Relaxed surfaces of SrLa15Ni8O32 (P1)

Miller indices refer to the conventional cell with roughly a = 11.0 Å, b = 11.1 Å, c = 6.8 Å, alpha = 90.0°, beta = 113.8°, gamma = 90.0°. A slab's termination, or an adsorbate's site, needn't be the most stable one. Unless it was free, the lattice is the bulk crystal's, which may come from another functional.

A (001) slab with H added as an adsorbate (1 H, 30 La, 16 Ni, 64 O and 2 Sr atoms, net moment 7 μB), relaxed in r2SCAN+U with the first 40 atoms held:
113
Lattice="10.9029 0 0 -0.0002 11.111 0 0 0 26.374" pbc="T T F"
O 0.134 3.143 6.578
O 5.568 3.153 6.6
O 2.827 5.25 6.613
O 8.305 5.205 6.6
O 0.137 8.664 6.591
O 5.554 8.689 6.607
O 2.829 10.72 6.61
O 8.296 10.751 6.609
La 2.497 2.923 7.022
La 7.952 2.908 7.018
La 5.23 5.428 7.018
La 10.678 5.404 6.996
La 2.512 8.433 6.98
La 7.955 8.497 7.01
La 5.209 10.971 7.034
La 10.72 10.979 7.063
O 1.16 1.222 8.533
O 9.303 1.563 8.545
O 6.588 1.19 8.561
O 3.852 1.567 8.559
O 1.094 6.793 8.587
O 6.591 6.75 8.567
O 3.834 7.142 8.584
O 9.346 7.155 8.561
Ni 8.14 5.567 8.749
Ni 10.85 8.311 8.748
Ni 8.135 11.107 8.748
Ni 5.404 2.769 8.751
Ni 10.856 2.765 8.768
Ni 2.67 5.581 8.757
Ni 5.401 8.321 8.758
Ni 2.66 11.108 8.758
O 1.478 4.036 8.911
O 6.941 4.011 8.926
O 4.192 4.335 8.918
O 9.655 4.331 8.896
O 1.443 9.506 8.894
O 6.93 9.567 8.926
O 9.651 9.79 8.885
O 4.185 9.875 8.947
La 5.481 0.065 10.534
La 2.732 2.68 10.511
La 8.246 2.668 10.513
La 0.022 5.576 10.541
La 5.507 5.612 10.52
La 2.777 8.286 10.514
Sr 0.039 0.042 10.558
La 8.226 8.303 10.55
O 8.056 0.242 11.019
O 2.709 0.271 10.974
O 5.357 2.496 10.968
O 10.8 2.629 10.979
O 2.648 5.844 10.972
O 8.109 5.864 10.969
O 10.779 8.021 10.984
O 5.365 8.063 10.988
O 2.584 3.033 12.85
O 8.121 2.999 12.849
O 5.455 5.282 12.863
O 10.809 5.34 12.879
O 2.625 8.599 12.861
O 8.032 8.579 12.938
O 5.306 10.849 12.877
O 10.79 10.749 13.01
La 5.533 2.746 13.34
La 0.008 2.868 13.342
La 2.799 5.499 13.333
La 0.126 8.359 13.345
La 8.156 5.507 13.356
La 5.447 8.487 13.364
La 2.742 11.067 13.353
La 8.331 11.066 13.429
O 6.95 1.162 14.894
O 4.211 1.6 14.92
O 1.563 6.683 14.946
O 4.304 7.146 14.896
O 1.514 1.152 14.969
O 9.722 1.58 14.977
O 9.734 7.239 15.004
Ni 8.09 8.371 15.017
Ni 8.133 2.749 15.114
Ni 2.639 2.791 15.059
Ni 5.419 5.513 15.08
Ni 10.831 5.56 15.099
O 7.061 6.666 15.143
O 6.547 3.907 15.219
O 3.803 4.389 15.216
O 9.254 4.394 15.16
Ni 2.698 8.291 15.238
Ni 10.85 11.046 15.25
Ni 5.372 11.103 15.223
O 1.048 3.933 15.273
O 3.744 9.969 15.295
O 1.064 9.398 15.416
O 6.435 9.387 15.449
O 9.208 9.909 15.539
La 2.643 0.225 16.894
La 10.727 2.599 16.884
La 5.137 2.802 16.876
La 7.964 5.258 16.92
La 2.413 5.495 16.892
La 5.265 7.928 16.913
La 10.705 8.177 16.88
Sr 7.82 0.222 16.963
O 2.751 2.645 17.248
O 5.251 0.535 17.304
O 8.276 2.818 17.292
O 5.52 5.586 17.286
O 0.056 5.825 17.263
O 2.907 7.77 17.302
O 0.251 0.411 17.363
O 8.133 7.762 17.814
H 8.158 7.803 18.777

A (001) slab with H added as an adsorbate (1 H, 30 La, 16 Ni, 64 O and 2 Sr atoms, net moment 7 μB), relaxed in r2SCAN+U with the first 40 atoms held:
113
Lattice="10.9029 0 0 -0.0002 11.111 0 0 0 26.374" pbc="T T F"
O 0.16 0.405 6.581
O 5.36 0.429 6.623
O 2.866 2.538 6.631
O 8.279 2.734 6.615
O 0.07 5.836 6.627
O 5.601 5.792 6.634
O 2.92 7.82 6.578
O 8.303 7.839 6.599
La 2.595 0.215 7.016
Sr 7.945 0.159 6.989
La 10.64 2.634 7.013
La 5.27 2.669 7.034
La 7.989 5.502 6.99
La 2.469 5.567 7.004
La 5.253 8.081 6.998
La 10.654 8.16 6.99
O 1.103 9.476 8.496
O 1.114 3.975 8.606
O 3.862 4.368 8.636
O 6.595 9.459 8.558
O 9.286 9.812 8.564
O 3.849 9.904 8.575
O 6.602 4.01 8.672
O 9.316 4.358 8.68
Ni 2.68 8.313 8.676
Ni 8.124 8.307 8.695
Ni 5.405 11.094 8.714
Ni 10.858 11.066 8.699
Ni 2.676 2.788 8.767
Ni 8.128 2.775 8.756
Ni 5.417 5.554 8.775
Ni 10.845 5.55 8.766
O 1.477 1.212 8.923
O 9.652 1.514 8.93
O 1.484 6.753 8.911
O 6.968 6.812 8.924
O 6.893 1.246 8.978
O 4.187 1.528 8.965
O 4.236 7.109 8.961
O 9.629 7.135 8.952
La 5.486 2.84 10.513
La 0.024 2.853 10.509
La 2.77 5.53 10.536
La 8.213 5.507 10.548
La 0.078 8.402 10.528
La 5.496 8.375 10.548
La 2.744 11.009 10.511
La 8.231 11.028 10.469
O 10.829 10.764 10.883
O 2.621 3.08 10.999
O 8.11 3.059 11.023
O 5.4 5.349 11.023
O 10.817 5.337 10.989
O 2.599 8.574 11.018
O 8.069 8.574 11.018
O 5.368 10.773 10.977
O 8.101 0.197 12.845
O 5.376 2.531 12.848
O 2.734 0.204 12.867
O 10.839 2.677 12.865
O 2.583 5.864 12.918
O 8.077 5.9 12.937
O 5.3 8.054 12.945
O 10.825 8.052 12.971
Sr 0.007 0.037 13.299
La 5.456 0.016 13.309
La 2.734 2.703 13.327
La 8.207 2.68 13.335
La 0.094 5.525 13.353
La 5.559 5.645 13.381
La 2.758 8.275 13.413
La 8.3 8.298 13.358
O 4.265 4.414 14.921
O 6.966 9.487 14.921
Ni 2.674 0.012 15.043
Ni 5.41 2.781 15.003
Ni 10.856 2.752 15.031
O 1.546 3.918 14.995
O 6.993 3.969 14.962
O 9.699 4.384 14.979
O 4.247 9.944 15
Ni 8.134 11.1 15.042
O 6.586 1.196 15.121
Ni 10.848 8.252 15.077
O 9.738 9.906 15.124
O 1.126 1.174 15.23
O 3.849 1.607 15.184
O 9.281 1.592 15.228
Ni 5.366 8.321 15.189
O 1.564 9.42 15.178
Ni 2.645 5.553 15.254
Ni 8.122 5.586 15.273
O 0.938 6.584 15.443
O 3.721 7.217 15.449
O 6.453 6.679 15.513
O 9.169 7.273 15.53
La 10.646 0.114 16.794
La 5.303 0.18 16.852
La 2.484 2.671 16.875
La 7.972 2.783 16.857
La 5.184 5.225 16.914
La 10.692 5.224 16.924
La 7.816 8.615 16.897
La 2.825 8.742 16.987
O 5.536 2.851 17.241
O 2.935 -0.001 17.305
O 0.031 2.82 17.267
O 2.878 4.957 17.342
O 5.424 8.905 17.324
O 8.139 10.989 17.254
O 8.335 5.008 17.363
O 0.321 8.955 17.892
H 0.179 8.875 18.84

A (001) slab with H added as an adsorbate (1 H, 30 La, 16 Ni, 64 O and 2 Sr atoms, net moment 7 μB), relaxed in r2SCAN+U with the first 40 atoms held:
113
Lattice="10.9029 0 0 -0.0002 11.111 0 0 0 26.374" pbc="T T F"
O 0.134 3.143 6.578
O 5.568 3.153 6.6
O 2.827 5.25 6.613
O 8.305 5.205 6.6
O 0.137 8.664 6.591
O 5.554 8.689 6.607
O 2.829 10.72 6.61
O 8.296 10.751 6.609
La 2.497 2.923 7.022
La 7.952 2.908 7.018
La 5.23 5.428 7.018
La 10.678 5.404 6.996
La 2.512 8.433 6.98
La 7.955 8.497 7.01
La 5.209 10.971 7.034
La 10.72 10.979 7.063
O 1.16 1.222 8.533
O 9.303 1.563 8.545
O 6.588 1.19 8.561
O 3.852 1.567 8.559
O 1.094 6.793 8.587
O 6.591 6.75 8.567
O 3.834 7.142 8.584
O 9.346 7.155 8.561
Ni 8.14 5.567 8.749
Ni 10.85 8.311 8.748
Ni 8.135 11.107 8.748
Ni 5.404 2.769 8.751
Ni 10.856 2.765 8.768
Ni 2.67 5.581 8.757
Ni 5.401 8.321 8.758
Ni 2.66 11.108 8.758
O 1.478 4.036 8.911
O 6.941 4.011 8.926
O 4.192 4.335 8.918
O 9.655 4.331 8.896
O 1.443 9.506 8.894
O 6.93 9.567 8.926
O 9.651 9.79 8.885
O 4.185 9.875 8.947
Sr 0.015 0.075 10.544
La 5.493 0.085 10.523
La 2.737 2.694 10.508
La 8.266 2.696 10.524
La 5.507 5.587 10.533
La 2.754 8.265 10.516
La 8.223 8.274 10.531
La 0.038 5.548 10.554
O 2.722 0.297 10.967
O 8.054 0.291 10.995
O 5.376 2.535 10.974
O 10.796 2.642 10.975
O 2.612 5.813 10.981
O 8.101 5.825 10.983
O 5.363 8.027 10.982
O 10.785 8.004 10.988
O 2.601 8.627 12.834
O 2.574 2.986 12.876
O 8.174 3.034 12.935
O 5.311 5.23 12.876
O 10.777 5.22 12.889
O 8.095 8.578 12.865
O 5.43 10.886 12.851
O 10.766 10.927 12.985
La 2.735 0.018 13.317
La 5.562 2.823 13.343
La 5.465 8.413 13.333
La 0.049 8.452 13.344
La 0.004 2.781 13.373
La 2.752 5.424 13.353
La 8.322 5.56 13.378
La 8.215 11.028 13.404
O 4.24 1.618 14.859
O 1.57 6.693 14.903
O 6.981 6.68 14.933
O 4.26 7.168 14.936
O 9.755 7.194 14.92
O 1.508 1.16 15.015
O 6.978 1.235 14.974
Ni 2.676 8.345 15.02
Ni 5.401 0.013 15.064
Ni 2.659 2.773 15.123
Ni 8.134 2.846 15.059
Ni 5.359 5.532 15.14
Ni 8.115 8.31 15.135
O 3.831 9.934 15.084
O 9.719 1.678 15.204
O 6.532 9.494 15.231
Ni 10.836 11.086 15.17
O 1.028 3.895 15.306
Ni 10.849 5.563 15.287
O 1.087 9.468 15.296
O 9.257 9.922 15.319
O 6.473 3.89 15.387
O 3.74 4.415 15.38
O 9.161 4.493 15.451
Sr 7.887 0.055 16.892
La 0.235 2.451 16.936
La 5.12 2.53 16.883
La 7.777 5.624 16.946
La 2.6 5.915 16.886
La 5.312 8.325 16.854
La 10.556 8.33 16.902
La 2.609 10.923 16.88
O 5.228 0.187 17.218
O 2.675 2.292 17.274
O 5.437 5.994 17.287
O 0.272 6.112 17.325
O 8.151 7.985 17.274
O 2.932 8.265 17.252
O 0.229 0.155 17.363
O 7.647 2.638 17.821
H 7.761 2.581 18.777

A (001) slab (30 La, 16 Ni, 64 O and 2 Sr atoms, net moment 6 μB), relaxed in r2SCAN+U with the first 40 atoms held:
112
Lattice="10.9029 0 0 -0.0002 11.111 0 0 0 26.374" pbc="T T F"
O 0.16 0.405 6.581
O 5.36 0.429 6.623
O 2.866 2.538 6.631
O 8.279 2.734 6.615
O 0.07 5.836 6.627
O 5.601 5.792 6.634
O 2.92 7.82 6.578
O 8.303 7.839 6.599
La 2.595 0.215 7.016
Sr 7.945 0.159 6.989
La 10.64 2.634 7.013
La 5.27 2.669 7.034
La 7.989 5.502 6.99
La 2.469 5.567 7.004
La 5.253 8.081 6.998
La 10.654 8.16 6.99
O 1.103 9.476 8.496
O 1.114 3.975 8.606
O 3.862 4.368 8.636
O 6.595 9.459 8.558
O 9.286 9.812 8.564
O 3.849 9.904 8.575
O 6.602 4.01 8.672
O 9.316 4.358 8.68
Ni 2.68 8.313 8.676
Ni 8.124 8.307 8.695
Ni 5.405 11.094 8.714
Ni 10.858 11.066 8.699
Ni 2.676 2.788 8.767
Ni 8.128 2.775 8.756
Ni 5.417 5.554 8.775
Ni 10.845 5.55 8.766
O 1.477 1.212 8.923
O 9.652 1.514 8.93
O 1.484 6.753 8.911
O 6.968 6.812 8.924
O 6.893 1.246 8.978
O 4.187 1.528 8.965
O 4.236 7.109 8.961
O 9.629 7.135 8.952
La 0.028 2.843 10.517
La 5.488 2.827 10.525
La 2.767 5.518 10.53
La 8.208 5.496 10.544
La 0.065 8.411 10.524
La 5.497 8.386 10.543
La 2.751 11.023 10.515
La 8.232 11.039 10.477
O 10.823 10.782 10.887
O 8.107 3.049 11.024
O 2.625 3.074 11.012
O 5.403 5.326 11.023
O 10.824 5.317 10.988
O 2.61 8.587 11.009
O 8.059 8.592 11.01
O 5.368 10.785 10.985
O 2.747 0.247 12.868
O 8.066 0.225 12.86
O 5.36 2.507 12.874
O 10.834 2.654 12.869
O 2.601 5.863 12.917
O 8.076 5.872 12.93
O 5.304 8.041 12.926
O 10.767 8.001 12.9
Sr 0.026 0.036 13.305
La 5.469 0.028 13.323
La 2.728 2.701 13.344
La 8.231 2.687 13.339
La 0.074 5.583 13.335
La 8.294 8.295 13.344
La 5.549 5.633 13.373
La 2.789 8.266 13.372
O 4.241 4.398 14.929
O 9.692 4.39 14.945
O 6.971 9.5 14.921
Ni 10.845 2.765 15.047
O 1.509 3.997 14.984
O 6.981 3.956 14.953
O 1.473 9.462 14.971
O 9.686 9.836 15.021
O 4.211 9.922 14.981
Ni 2.65 0.007 15.064
Ni 5.396 2.764 15.059
Ni 8.124 11.102 15.074
O 6.562 1.162 15.227
O 9.283 1.571 15.248
Ni 2.657 5.579 15.22
Ni 8.121 5.563 15.226
Ni 5.379 8.328 15.23
O 1.132 1.209 15.251
O 3.825 1.594 15.26
Ni 10.834 8.32 15.253
O 1.017 6.745 15.417
O 3.75 7.202 15.447
O 6.509 6.69 15.463
O 9.274 7.212 15.462
La 10.702 0.007 16.824
La 5.184 0.034 16.868
La 2.456 2.774 16.872
La 7.937 2.76 16.867
La 5.197 5.286 16.904
La 10.649 5.284 16.907
La 2.508 8.586 16.941
La 7.911 8.623 16.909
O 8.239 10.937 17.246
O 5.531 2.95 17.258
O 0.065 2.952 17.27
O 8.323 5.028 17.315
O 2.847 5.06 17.312
O 0.165 8.836 17.329
O 5.564 8.876 17.321
O 2.77 10.931 17.267
